Relaxed structures: Fm-3m TiN(100) on F-43m BeTe(100)

13 cells of TiN(100) on 8 of BeTe(100), with [05-1] along [001]; the film is strained by +4.6% and +4.6% in the plane and −1.7% along its normal. The learned potential PET-MAD placed the film on the substrate, for up to three pairs of terminations. DFT then relaxed up to 6 Å on each side of the interface, with the rest of the substrate held and the rest of the film rigid, and the same atoms of each slab alone.

The interface (56 Be, 78 N, 56 Te and 78 Ti atoms), relaxed in r2SCAN+rVV10:
268
Lattice="7.983 7.983 0 -7.983 7.983 0 0 0 44.8" pbc="T T F"
Te -1.991 3.789 7.26
Te 1.998 4.192 7.262
Te -5.982 7.781 7.26
Te 2.001 7.781 7.26
Te -1.994 8.183 7.262
Te 5.989 8.183 7.262
Te -1.991 11.772 7.26
Te 1.998 12.175 7.262
Be -1.915 5.987 7.505
Be -5.907 9.978 7.505
Be 2.076 9.978 7.505
Be -1.915 13.97 7.505
Be 0.003 0.01 8.725
Be -3.988 4.002 8.725
Be 0.003 3.984 8.727
Be 3.995 4.002 8.725
Be -3.988 7.975 8.727
Be 0.003 7.993 8.725
Be 3.995 7.975 8.727
Be 0.003 11.967 8.727
Te 0.015 1.995 10.183
Te -3.977 5.987 10.183
Te -0.015 5.99 10.174
Te 4.006 5.987 10.183
Te -4.006 9.981 10.174
Te 0.015 9.978 10.183
Te 3.977 9.981 10.174
Te -0.015 13.973 10.174
Be -1.996 1.996 11.58
Be 1.996 1.996 11.58
Be -5.987 5.987 11.58
Be -1.996 5.987 11.58
Be 1.996 5.987 11.58
Be 5.987 5.987 11.58
Be -1.996 9.979 11.58
Be 1.996 9.979 11.58
Te -1.996 3.991 12.991
Te 1.996 3.991 12.991
Te -5.987 7.983 12.991
Te -1.996 7.983 12.991
Te 1.996 7.983 12.991
Te 5.987 7.983 12.991
Te -1.996 11.974 12.991
Te 1.996 11.974 12.991
Be 0 0 14.403
Be -3.991 3.991 14.403
Be 0 3.991 14.403
Be 3.991 3.992 14.403
Be -3.991 7.983 14.403
Be 0 7.983 14.403
Be 3.991 7.983 14.403
Be 0 11.974 14.403
Te 0 1.996 15.814
Te -3.992 5.987 15.814
Te 0 5.987 15.814
Te 3.991 5.987 15.814
Te -3.992 9.979 15.814
Te 0 9.979 15.814
Te 3.991 9.979 15.814
Te 0 13.97 15.814
Be -1.996 1.996 17.225
Be 1.996 1.996 17.225
Be -5.987 5.987 17.225
Be -1.996 5.987 17.225
Be 1.996 5.987 17.225
Be 5.987 5.987 17.225
Be -1.996 9.979 17.225
Be 1.996 9.979 17.225
Te -1.996 3.991 18.636
Te 1.996 3.991 18.636
Te -5.987 7.983 18.636
Te -1.996 7.983 18.636
Te 1.996 7.983 18.636
Te 5.987 7.983 18.636
Te -1.996 11.974 18.636
Te 1.996 11.974 18.636
Be -0.002 3.939 20.047
Be 3.991 3.99 20.011
Be -3.994 7.947 20.046
Be 0.001 7.984 20.024
Be 3.994 8.017 20.048
Be 0.002 12.024 20.047
Be -0.001 0 20.052
Be -3.991 3.992 20.07
Te 0.031 5.956 21.391
Te 4.02 5.993 21.383
Te -4.021 9.969 21.381
Te -0.028 10.011 21.396
Te 0.007 1.945 21.508
Te -3.986 5.966 21.522
Te 3.985 10 21.525
Te -0.01 14.019 21.503
Be 2.057 5.906 22.758
Be -1.905 5.997 22.838
Be 1.909 9.973 22.849
Be -2.06 10.056 22.757
Be -1.968 2.015 22.946
Be 5.935 6.055 22.88
Be -5.934 9.901 22.881
Be 1.963 13.948 22.94
Te 2.206 3.937 24.206
Te 1.756 7.836 24.155
Te -1.757 8.129 24.155
Te -2.206 12.018 24.208
Te -1.86 4.054 24.339
Te 1.857 11.928 24.347
Te -5.83 7.978 24.388
Te 5.836 7.973 24.389
Be 0.326 4.563 25.431
Be -0.329 11.365 25.429
Be -3.556 7.614 25.475
Be 3.563 8.308 25.477
N 0.499 4.908 27.006
N -3.188 7.311 27.029
N 3.196 8.593 27.036
N -0.496 10.994 26.999
N 3.76 5.428 27.136
Ti -1.695 9.054 27.147
N -3.766 10.485 27.133
N 1.164 1.824 27.175
Ti 2.533 3.64 27.154
N -6.171 6.686 27.241
Ti 1.712 6.848 27.154
Ti 5.16 7.343 27.242
N 0.004 7.952 27.162
Ti -5.156 8.571 27.24
N 6.174 9.223 27.246
Ti -2.555 12.264 27.151
N -1.162 14.089 27.175
Ti 0.002 15.939 27.242
Ti -0.658 2.911 27.295
N -2.523 4.276 27.291
Ti -4.356 5.386 27.316
Ti -1.353 6.01 27.259
Ti 1.357 9.886 27.26
Ti 4.359 10.515 27.322
N 2.526 11.62 27.289
Ti 0.661 12.997 27.289
N -0.606 3.041 29.244
N 2.455 3.673 29.177
Ti 0.633 4.932 29.169
Ti 3.703 5.488 29.184
N -1.241 6.114 29.208
N 1.846 6.732 29.162
N 4.932 7.323 29.227
Ti -3.08 7.373 29.186
Ti -0.001 7.952 29.222
Ti 3.083 8.531 29.19
N -4.929 8.583 29.225
N -1.844 9.172 29.158
N 1.244 9.792 29.208
Ti -3.698 10.419 29.182
Ti -0.635 10.972 29.165
N -2.454 12.233 29.174
N 0.608 12.864 29.241
N 0.003 15.936 29.227
Ti 1.252 1.855 29.253
Ti -2.465 4.283 29.312
N -4.311 5.511 29.257
Ti -6.147 6.754 29.288
Ti 6.151 9.148 29.292
N 4.313 10.395 29.261
Ti 2.465 11.629 29.311
Ti -1.249 14.05 29.25
N 1.231 1.82 31.325
Ti -0.586 3.053 31.301
Ti 2.449 3.681 31.285
N 0.62 4.888 31.292
Ti -4.305 5.508 31.315
N 3.685 5.495 31.298
Ti -1.214 6.104 31.281
N -6.143 6.725 31.34
Ti 1.835 6.722 31.265
Ti 4.91 7.318 31.29
N -3.074 7.35 31.3
N 0.001 7.953 31.306
Ti -4.905 8.589 31.289
N 3.077 8.555 31.301
Ti -1.832 9.185 31.263
N 6.147 9.181 31.342
Ti 1.216 9.802 31.28
N -3.683 10.411 31.297
Ti 4.305 10.396 31.317
N -0.618 11.019 31.29
Ti -2.448 12.222 31.284
Ti 0.589 12.852 31.299
N -1.229 14.084 31.324
Ti 0.002 15.935 31.313
N -2.454 4.272 31.352
N 2.456 11.633 31.352
Ti 1.227 1.812 33.381
N -0.611 3.04 33.363
N 2.46 3.654 33.363
Ti -2.457 4.268 33.381
Ti 0.613 4.882 33.381
N -4.295 5.497 33.363
Ti 3.683 5.496 33.381
N -1.225 6.111 33.363
Ti -6.142 6.724 33.381
N 1.846 6.725 33.363
Ti -3.071 7.338 33.381
N 4.916 7.339 33.363
Ti -0.001 7.952 33.381
N -4.909 8.567 33.363
Ti 3.069 8.566 33.381
N -1.839 9.181 33.363
Ti 6.14 9.18 33.381
N 1.232 9.795 33.363
Ti -3.685 10.409 33.381
N 4.302 10.409 33.363
Ti -0.615 11.023 33.381
Ti 2.455 11.637 33.381
N -2.453 12.251 33.363
N 0.618 12.865 33.363
Ti -1.229 14.093 33.381
N 0.003 15.936 33.363
Ti -0.612 3.039 35.438
Ti 2.458 3.653 35.438
Ti -4.296 5.495 35.438
Ti -1.226 6.109 35.438
Ti 1.844 6.723 35.438
Ti 4.915 7.337 35.438
Ti -4.91 8.565 35.438
Ti -1.84 9.179 35.438
Ti 1.23 9.793 35.438
Ti 4.301 10.408 35.438
Ti -2.454 12.25 35.438
Ti 0.616 12.864 35.438
Ti 0.002 15.934 35.438
N 1.231 1.812 35.458
N -2.453 4.268 35.458
N 0.617 4.882 35.458
N 3.687 5.496 35.458
N -6.138 6.724 35.458
N -3.067 7.338 35.458
N 0.003 7.952 35.458
N 3.073 8.566 35.458
N 6.144 9.181 35.458
N -3.681 10.409 35.458
N -0.611 11.023 35.458
N 2.459 11.637 35.458
N -1.225 14.093 35.458
Ti 1.232 1.81 37.397
Ti -2.453 4.266 37.397
Ti 0.618 4.881 37.397
Ti 3.688 5.495 37.397
Ti -6.137 6.723 37.397
Ti -3.067 7.337 37.397
Ti 0.004 7.951 37.397
Ti 3.074 8.565 37.397
Ti 6.144 9.179 37.397
Ti -3.681 10.407 37.397
Ti -0.611 11.021 37.397
Ti 2.46 11.635 37.397
Ti -1.225 14.092 37.397
N -0.608 3.041 37.54
N 2.463 3.655 37.54
N -4.292 5.497 37.54
N -1.222 6.111 37.54
N 1.848 6.725 37.54
N 4.919 7.34 37.54
N -4.906 8.568 37.54
N -1.836 9.182 37.54
N 1.234 9.796 37.54
N 4.305 10.41 37.54
N -2.45 12.252 37.54
N 0.62 12.866 37.54
N 0.006 15.937 37.54

The strained slab of Fm-3m TiN(100) alone (78 N and 78 Ti atoms), relaxed in r2SCAN+rVV10:
156
Lattice="7.983 7.983 0 -7.983 7.983 0 0 0 24" pbc="T T F"
N 1.231 1.812 6.794
N -2.454 4.268 6.794
N 0.617 4.882 6.794
N 3.687 5.496 6.794
N -6.138 6.724 6.794
N -3.068 7.338 6.794
N 0.003 7.952 6.794
N 3.073 8.566 6.794
N 6.143 9.18 6.794
N -3.682 10.409 6.794
N -0.612 11.023 6.794
N 2.459 11.637 6.794
N -1.226 14.093 6.794
Ti -0.612 3.039 6.936
Ti 2.458 3.653 6.936
Ti -4.297 5.495 6.936
Ti -1.226 6.109 6.936
Ti 1.844 6.723 6.936
Ti 4.914 7.337 6.936
Ti -4.911 8.565 6.936
Ti -1.84 9.179 6.936
Ti 1.23 9.793 6.936
Ti 4.3 10.408 6.936
Ti -2.454 12.25 6.936
Ti 0.616 12.864 6.936
Ti 0.002 15.934 6.936
Ti 1.23 1.811 8.901
N -0.612 3.039 8.877
N 2.458 3.653 8.877
Ti -2.455 4.267 8.901
Ti 0.616 4.881 8.901
N -4.296 5.496 8.877
Ti 3.686 5.496 8.901
N -1.226 6.11 8.877
Ti -6.139 6.724 8.901
N 1.844 6.724 8.877
Ti -3.069 7.338 8.901
N 4.915 7.338 8.877
Ti 0.002 7.952 8.901
N -4.911 8.566 8.877
Ti 3.072 8.566 8.901
N -1.84 9.18 8.877
Ti 6.143 9.18 8.901
N 1.23 9.794 8.877
Ti -3.683 10.408 8.901
N 4.301 10.408 8.877
Ti -0.612 11.022 8.901
Ti 2.458 11.636 8.901
N -2.454 12.25 8.877
N 0.616 12.865 8.877
Ti -1.226 14.093 8.901
N 0.002 15.935 8.877
N 1.23 1.811 10.985
Ti -0.612 3.039 10.956
Ti 2.458 3.654 10.956
N -2.454 4.268 10.985
N 0.616 4.882 10.985
Ti -4.297 5.496 10.956
N 3.687 5.496 10.985
Ti -1.226 6.11 10.956
N -6.139 6.724 10.985
Ti 1.844 6.724 10.956
N -3.068 7.338 10.985
Ti 4.914 7.338 10.956
N 0.002 7.952 10.985
Ti -4.911 8.566 10.956
N 3.073 8.566 10.985
Ti -1.84 9.18 10.956
N 6.143 9.18 10.985
Ti 1.23 9.794 10.956
N -3.682 10.408 10.985
Ti 4.3 10.409 10.956
N -0.612 11.022 10.985
N 2.458 11.637 10.985
Ti -2.454 12.251 10.956
Ti 0.616 12.865 10.956
N -1.226 14.093 10.985
Ti 0.002 15.935 10.956
Ti 1.228 1.811 13.046
N -0.61 3.04 13.027
N 2.461 3.654 13.027
Ti -2.456 4.268 13.046
Ti 0.614 4.882 13.046
N -4.294 5.496 13.027
Ti 3.684 5.496 13.046
N -1.224 6.11 13.027
Ti -6.141 6.724 13.046
N 1.847 6.724 13.027
Ti -3.07 7.338 13.046
N 4.917 7.339 13.027
Ti 0 7.952 13.046
N -4.908 8.567 13.027
Ti 3.07 8.566 13.046
N -1.838 9.181 13.027
Ti 6.141 9.18 13.046
N 1.233 9.795 13.027
Ti -3.685 10.408 13.046
N 4.303 10.409 13.027
Ti -0.614 11.022 13.046
Ti 2.456 11.637 13.046
N -2.452 12.251 13.027
N 0.618 12.865 13.027
Ti -1.228 14.093 13.046
N 0.004 15.936 13.027
N 1.232 1.812 15.122
Ti -0.611 3.038 15.103
Ti 2.459 3.652 15.103
N -2.452 4.268 15.122
N 0.618 4.882 15.122
Ti -4.295 5.495 15.103
N 3.688 5.496 15.122
Ti -1.225 6.109 15.103
N -6.137 6.724 15.122
Ti 1.845 6.723 15.103
N -3.066 7.338 15.122
Ti 4.916 7.337 15.103
N 0.004 7.952 15.122
Ti -4.91 8.565 15.103
N 3.074 8.566 15.122
Ti -1.839 9.179 15.103
N 6.145 9.18 15.122
Ti 1.231 9.793 15.103
N -3.681 10.409 15.122
Ti 4.302 10.407 15.103
N -0.61 11.023 15.122
N 2.46 11.637 15.122
Ti -2.453 12.25 15.103
Ti 0.617 12.864 15.103
N -1.224 14.093 15.122
Ti 0.003 15.934 15.103
Ti 1.233 1.81 17.061
Ti -2.452 4.266 17.061
Ti 0.619 4.88 17.061
Ti 3.689 5.494 17.061
Ti -6.136 6.723 17.061
Ti -3.066 7.337 17.061
Ti 0.004 7.951 17.061
Ti 3.075 8.565 17.061
Ti 6.145 9.179 17.061
Ti -3.68 10.407 17.061
Ti -0.61 11.021 17.061
Ti 2.461 11.635 17.061
Ti -1.224 14.091 17.061
N -0.607 3.041 17.205
N 2.463 3.655 17.205
N -4.291 5.497 17.205
N -1.221 6.111 17.205
N 1.849 6.725 17.205
N 4.92 7.339 17.205
N -4.905 8.568 17.205
N -1.835 9.182 17.205
N 1.235 9.796 17.205
N 4.306 10.41 17.205
N -2.449 12.252 17.205
N 0.621 12.866 17.205
N 0.007 15.936 17.205

The interface (56 Be, 78 N, 56 Te and 78 Ti atoms), relaxed in r2SCAN+rVV10:
268
Lattice="7.983 7.983 0 -7.983 7.983 0 0 0 48" pbc="T T F"
Te -1.99 3.984 7.293
Te -5.982 7.976 7.293
Te 2.001 7.976 7.293
Te -1.99 11.967 7.293
Be -3.439 3.992 9.051
Be -0.546 3.994 9.058
Be -7.43 7.983 9.051
Be -4.538 7.985 9.058
Be 0.553 7.983 9.051
Be 3.445 7.985 9.058
Be -3.439 11.975 9.051
Be -0.546 11.977 9.058
Te 0 1.996 10.303
Te -3.992 5.988 10.303
Te 0.001 5.991 10.305
Te 3.991 5.988 10.303
Te -3.99 9.982 10.305
Te 0 9.979 10.303
Te 3.993 9.982 10.305
Te 0.001 13.974 10.305
Be 1.996 2.022 11.728
Be -1.996 6.014 11.728
Be 1.996 5.963 11.729
Be 5.987 6.014 11.728
Be -1.996 9.955 11.729
Be 1.996 10.005 11.728
Be 5.987 9.955 11.729
Be 1.996 13.946 11.729
Te -1.996 3.991 13.131
Te 1.996 3.991 13.131
Te -5.987 7.983 13.131
Te -1.996 7.983 13.131
Te 1.996 7.983 13.131
Te 5.987 7.983 13.131
Te -1.996 11.974 13.131
Te 1.996 11.974 13.131
Be 0 0 14.542
Be -3.991 3.991 14.542
Be 0 3.991 14.542
Be 3.991 3.992 14.542
Be -3.991 7.983 14.542
Be 0 7.983 14.542
Be 3.991 7.983 14.542
Be 0 11.974 14.542
Te 0 1.996 15.953
Te -3.992 5.987 15.953
Te 0 5.987 15.953
Te 3.991 5.987 15.953
Te -3.992 9.979 15.953
Te 0 9.979 15.953
Te 3.991 9.979 15.953
Te 0 13.97 15.953
Be -1.996 1.996 17.364
Be 1.996 1.996 17.364
Be -5.987 5.987 17.364
Be -1.996 5.987 17.364
Be 1.996 5.987 17.364
Be 5.987 5.987 17.364
Be -1.996 9.979 17.364
Be 1.996 9.979 17.364
Te -1.996 3.991 18.776
Te 1.996 3.991 18.776
Te -5.987 7.983 18.776
Te -1.996 7.983 18.776
Te 1.996 7.983 18.776
Te 5.987 7.983 18.776
Te -1.996 11.974 18.776
Te 1.996 11.974 18.776
Be 0 0 20.187
Be -3.991 3.991 20.187
Be 0 3.991 20.187
Be 3.992 3.991 20.187
Be -3.991 7.983 20.187
Be 0 7.983 20.187
Be 3.991 7.983 20.187
Be 0 11.974 20.187
Te 0.034 1.995 21.612
Te -4.012 5.998 21.616
Te 0.002 5.988 21.569
Te 4.022 5.98 21.616
Te -3.988 9.977 21.602
Te -0.025 9.978 21.615
Te 3.993 9.979 21.563
Te 0.001 13.971 21.596
Be -1.98 6.009 22.973
Be 1.989 5.971 22.963
Be 2.01 9.983 22.962
Be 5.981 9.976 22.952
Be -1.948 13.965 23.049
Be 1.956 13.982 23.041
Be -5.941 9.973 23.052
Be -2.033 9.977 23.052
Te -1.993 3.999 24.34
Te 2.001 7.97 24.346
Te 6.025 8.031 24.423
Te 1.975 11.947 24.418
Te 2.021 4.023 24.456
Te -5.985 7.987 24.527
Te -2.015 7.953 24.477
Te -1.989 11.963 24.517
Be -0.023 3.515 25.586
Be -3.974 4.461 25.573
Be 3.991 7.518 25.573
Be 0.035 8.47 25.602
Be -0.004 0.699 25.706
Be 3.991 4.664 25.704
Be -3.991 7.279 25.715
Be 0.021 11.311 25.7
Te 4.197 6.19 27.441
Te 0.354 9.817 27.449
Te -0.205 2.207 27.476
Te -4.073 5.752 27.477
N -0.985 4.236 30.293
N 2.073 4.814 30.294
N -1.599 7.287 30.284
N 1.472 7.873 30.295
N 4.549 8.519 30.291
N -5.275 9.731 30.297
N -2.23 10.361 30.304
N 0.881 11.018 30.344
N 3.918 11.556 30.294
N 0.24 14.037 30.291
N -0.387 1.077 30.359
Ti -2.224 2.346 30.381
Ti 0.887 3.004 30.365
N 5.189 5.393 30.355
Ti -2.783 5.453 30.359
Ti 0.241 6.053 30.404
N -4.693 6.727 30.363
Ti 3.269 6.657 30.358
Ti 6.391 7.272 30.417
Ti -6.516 7.89 30.428
Ti -3.471 8.518 30.422
Ti -0.412 9.106 30.36
Ti 2.703 9.751 30.393
Ti -4.025 11.566 30.42
Ti -0.985 12.204 30.424
Ti 2.077 12.809 30.399
N -2.219 2.366 32.344
N 0.855 2.988 32.348
N -2.819 5.44 32.344
N 3.306 6.665 32.348
N -0.369 9.12 32.349
N 2.703 9.738 32.347
Ti -0.376 1.16 32.387
Ti -0.989 4.203 32.37
Ti 2.083 4.825 32.379
Ti 5.133 5.442 32.392
N 0.242 6.053 32.35
Ti -4.653 6.657 32.392
Ti -1.596 7.282 32.378
N 6.38 7.278 32.362
N -6.514 7.896 32.368
Ti 1.472 7.898 32.372
N -3.443 8.514 32.364
Ti 4.523 8.502 32.372
Ti -5.3 9.752 32.389
Ti -2.195 10.342 32.389
Ti 0.864 10.95 32.383
N -4.053 11.574 32.363
Ti 3.942 11.588 32.369
N -0.982 12.194 32.366
N 2.091 12.807 32.356
Ti 0.25 14.03 32.392
Ti -2.211 2.371 34.44
Ti 0.858 2.985 34.442
Ti -2.825 5.437 34.441
Ti 0.244 6.056 34.442
Ti 3.315 6.667 34.442
Ti 6.379 7.276 34.447
Ti -6.516 7.896 34.449
Ti -3.437 8.507 34.446
Ti -0.373 9.121 34.441
Ti 2.699 9.733 34.441
Ti -4.057 11.58 34.445
Ti -0.978 12.192 34.448
Ti 2.091 12.812 34.446
N -0.371 1.14 34.469
N -0.983 4.211 34.462
N 2.085 4.826 34.466
N 5.156 5.439 34.471
N -4.668 6.667 34.471
N -1.597 7.28 34.465
N 1.471 7.895 34.463
N 4.541 8.508 34.463
N -5.283 9.738 34.47
N -2.212 10.35 34.47
N 0.859 10.965 34.468
N 3.93 11.58 34.462
N 0.244 14.036 34.472
Ti -0.372 1.14 36.529
N -2.21 2.369 36.511
N 0.861 2.983 36.511
Ti -0.986 4.21 36.529
Ti 2.084 4.824 36.529
N -2.824 5.439 36.511
Ti 5.155 5.439 36.529
N 0.247 6.053 36.511
Ti -4.67 6.667 36.529
N 3.317 6.667 36.511
Ti -1.6 7.281 36.529
N 6.387 7.281 36.511
N -6.508 7.895 36.511
Ti 1.47 7.895 36.529
N -3.438 8.51 36.511
Ti 4.541 8.509 36.529
N -0.367 9.124 36.511
Ti -5.284 9.737 36.529
N 2.703 9.738 36.511
Ti -2.214 10.351 36.529
Ti 0.856 10.965 36.529
N -4.052 11.58 36.511
Ti 3.927 11.579 36.529
N -0.981 12.194 36.511
N 2.089 12.808 36.511
Ti 0.242 14.036 36.529
N -0.368 1.14 38.606
Ti -2.211 2.367 38.586
Ti 0.859 2.981 38.586
N -0.982 4.211 38.606
N 2.088 4.825 38.606
Ti -2.825 5.438 38.586
N 5.159 5.439 38.606
Ti 0.245 6.052 38.586
N -4.666 6.667 38.606
Ti 3.316 6.666 38.586
N -1.596 7.281 38.606
Ti 6.386 7.28 38.586
Ti -6.51 7.894 38.586
N 1.474 7.895 38.606
Ti -3.439 8.508 38.586
N 4.545 8.509 38.606
Ti -0.369 9.122 38.586
N -5.28 9.737 38.606
Ti 2.702 9.736 38.586
N -2.21 10.351 38.606
N 0.86 10.965 38.606
Ti -4.053 11.578 38.586
N 3.931 11.579 38.606
Ti -0.983 12.192 38.586
Ti 2.088 12.806 38.586
N 0.246 14.036 38.606
Ti -0.367 1.139 40.545
Ti -0.981 4.209 40.545
Ti 2.089 4.823 40.545
Ti 5.159 5.437 40.545
Ti -4.666 6.665 40.545
Ti -1.595 7.279 40.545
Ti 1.475 7.893 40.545
Ti 4.545 8.508 40.545
Ti -5.28 9.736 40.545
Ti -2.21 10.35 40.545
Ti 0.861 10.964 40.545
Ti 3.931 11.578 40.545
Ti 0.247 14.034 40.545
N -2.207 2.37 40.688
N 0.864 2.984 40.688
N -2.821 5.44 40.688
N 0.249 6.054 40.688
N 3.32 6.668 40.688
N 6.39 7.282 40.688
N -6.505 7.896 40.688
N -3.435 8.51 40.688
N -0.365 9.124 40.688
N 2.706 9.738 40.688
N -4.049 11.581 40.688
N -0.979 12.195 40.688
N 2.092 12.809 40.688
